Relaxed surfaces of Gd2IrTe (Pnma)

Miller indices refer to the conventional cell with roughly a = 16.5 Å, b = 4.2 Å, c = 6.0 Å. A slab's termination, or an adsorbate's site, needn't be the most stable one. Unless it was free, the lattice is the bulk crystal's, which may come from another functional.

A (100) slab (16 Gd, 8 Ir and 8 Te atoms), relaxed in r2SCAN+rVV10:
32
Lattice="4.2134 0 0 0 11.9638 0 0 0 30.4723" pbc="T T F"
Te 3.16 0.89 7.674
Te 3.16 6.872 7.674
Gd 3.16 3.865 8.888
Gd 3.16 9.846 8.888
Gd 1.053 0.894 9.961
Gd 1.053 6.876 9.961
Ir 1.053 3.945 10.663
Ir 1.053 9.927 10.663
Ir 3.16 2.04 11.565
Ir 3.16 8.022 11.565
Gd 3.16 5.075 12.242
Gd 3.16 11.057 12.242
Gd 1.053 2.105 13.421
Gd 1.053 8.087 13.421
Te 1.053 5.093 14.564
Te 1.053 11.075 14.564
Te 3.16 2.106 15.91
Te 3.16 8.088 15.91
Gd 3.16 5.1 17.049
Gd 3.16 11.082 17.049
Gd 1.053 2.089 18.232
Gd 1.053 8.071 18.232
Ir 1.053 5.037 18.909
Ir 1.053 11.019 18.909
Ir 3.16 0.96 19.811
Ir 3.16 6.942 19.811
Gd 3.16 3.891 20.511
Gd 3.16 9.873 20.511
Gd 1.053 0.879 21.583
Gd 1.053 6.861 21.583
Te 1.053 3.885 22.798
Te 1.053 9.867 22.798

A (100) slab with Gd4Ir2 beyond the crystal's formula (48 Gd, 24 Ir and 22 Te atoms, net moment 0.1 μB), relaxed in r2SCAN+rVV10:
94
Lattice="4.2134 0 0 0 23.9275 0 0 0 38.6985" pbc="T T F"
Te 3.16 0.7 7.62
Te 3.16 12.853 7.702
Te 3.16 18.752 7.665
Gd 3.16 15.801 8.913
Gd 3.16 21.695 8.891
Gd 3.16 3.566 8.972
Gd 3.16 9.924 8.987
Gd 1.053 0.743 9.944
Gd 1.053 6.85 10
Gd 1.053 12.87 10.02
Gd 1.053 18.776 9.973
Ir 1.053 3.914 10.651
Ir 1.053 9.923 10.696
Ir 1.053 15.885 10.697
Ir 1.053 21.812 10.677
Ir 3.16 1.979 11.506
Ir 3.16 7.967 11.457
Ir 3.16 13.999 11.613
Ir 3.16 19.94 11.576
Gd 3.16 5.065 12.212
Gd 3.16 11.065 12.302
Gd 3.16 17.019 12.279
Gd 3.16 22.971 12.251
Gd 1.053 2.105 13.366
Gd 1.053 8.083 13.404
Gd 1.053 20.031 13.438
Gd 1.053 14.068 13.472
Te 1.053 5.101 14.535
Te 1.053 11.069 14.588
Te 1.053 17.054 14.594
Te 1.053 23.042 14.553
Te 3.16 2.116 15.876
Te 3.16 8.09 15.899
Te 3.16 14.063 15.943
Te 3.16 20.055 15.91
Gd 3.16 5.106 17.022
Gd 3.16 23.06 17.022
Gd 3.16 11.075 17.068
Gd 3.16 17.066 17.059
Gd 1.053 2.095 18.219
Gd 1.053 8.052 18.25
Gd 1.053 20.033 18.235
Gd 1.053 14.033 18.269
Ir 1.053 5.022 18.901
Ir 1.053 10.986 18.937
Ir 1.053 16.978 18.927
Ir 1.053 22.975 18.893
Ir 3.16 0.978 19.763
Ir 3.16 6.94 19.797
Ir 3.16 12.915 19.805
Ir 3.16 18.913 19.771
Gd 3.16 3.914 20.449
Gd 3.16 21.86 20.43
Gd 3.16 9.869 20.48
Gd 3.16 15.86 20.464
Gd 1.053 0.89 21.627
Gd 1.053 18.827 21.636
Gd 1.053 6.861 21.675
Gd 1.053 12.834 21.675
Te 1.053 3.876 22.799
Te 1.053 9.851 22.824
Te 1.053 15.838 22.79
Te 1.053 21.829 22.755
Te 3.16 0.895 24.108
Te 3.16 12.85 24.146
Te 3.16 18.838 24.104
Te 3.16 6.864 24.163
Gd 3.16 21.824 25.225
Gd 3.16 3.882 25.29
Gd 3.16 9.86 25.331
Gd 3.16 15.861 25.259
Gd 1.053 0.9 26.395
Gd 1.053 18.871 26.422
Gd 1.053 6.901 26.49
Gd 1.053 12.918 26.452
Ir 1.053 15.953 27.123
Ir 1.053 21.894 27.084
Ir 1.053 3.997 27.239
Ir 1.053 9.986 27.193
Ir 3.16 2.042 28.001
Ir 3.16 8.051 28.049
Ir 3.16 14.08 28.023
Ir 3.16 20.006 28.001
Gd 3.16 5.113 28.697
Gd 3.16 17.112 28.725
Gd 3.16 23.021 28.675
Gd 3.16 11.215 28.755
Gd 1.053 2.039 29.71
Gd 1.053 8.394 29.729
Gd 1.053 14.192 29.807
Gd 1.053 20.088 29.782
Te 1.053 17.137 31.033
Te 1.053 23.036 30.994
Te 1.053 11.262 31.08

A (100) slab with Gd4Ir2 beyond the crystal's formula (24 Gd, 12 Ir and 10 Te atoms, net moment 0.1 μB), relaxed in r2SCAN+rVV10:
46
Lattice="4.2134 0 0 0 11.9638 0 0 0 38.6985" pbc="T T F"
Te 3.16 0.72 7.649
Gd 3.16 3.577 8.994
Gd 3.16 9.805 8.988
Gd 1.053 0.776 9.995
Gd 1.053 6.801 10.024
Ir 1.053 3.903 10.684
Ir 1.053 9.863 10.709
Ir 3.16 7.932 11.481
Ir 3.16 1.992 11.552
Gd 3.16 5.053 12.257
Gd 3.16 11.035 12.302
Gd 1.053 2.114 13.419
Gd 1.053 8.078 13.424
Te 1.053 5.105 14.574
Te 1.053 11.08 14.581
Te 3.16 2.116 15.909
Te 3.16 8.1 15.901
Gd 3.16 5.111 17.047
Gd 3.16 11.094 17.053
Gd 1.053 2.088 18.242
Gd 1.053 8.065 18.238
Ir 1.053 5.017 18.919
Ir 1.053 10.997 18.919
Ir 3.16 0.964 19.781
Ir 3.16 6.943 19.78
Gd 3.16 3.9 20.461
Gd 3.16 9.875 20.458
Gd 1.053 0.872 21.645
Gd 1.053 6.855 21.651
Te 1.053 3.866 22.798
Te 1.053 9.851 22.791
Te 3.16 0.884 24.118
Te 3.16 6.86 24.124
Gd 3.16 3.888 25.271
Gd 3.16 9.85 25.28
Gd 1.053 0.93 26.397
Gd 1.053 6.913 26.446
Ir 1.053 9.975 27.147
Ir 1.053 4.032 27.217
Ir 3.16 2.104 27.99
Ir 3.16 8.062 28.017
Gd 3.16 5.161 28.674
Gd 3.16 11.186 28.702
Gd 1.053 2.156 29.711
Gd 1.053 8.385 29.706
Te 1.053 11.242 31.05
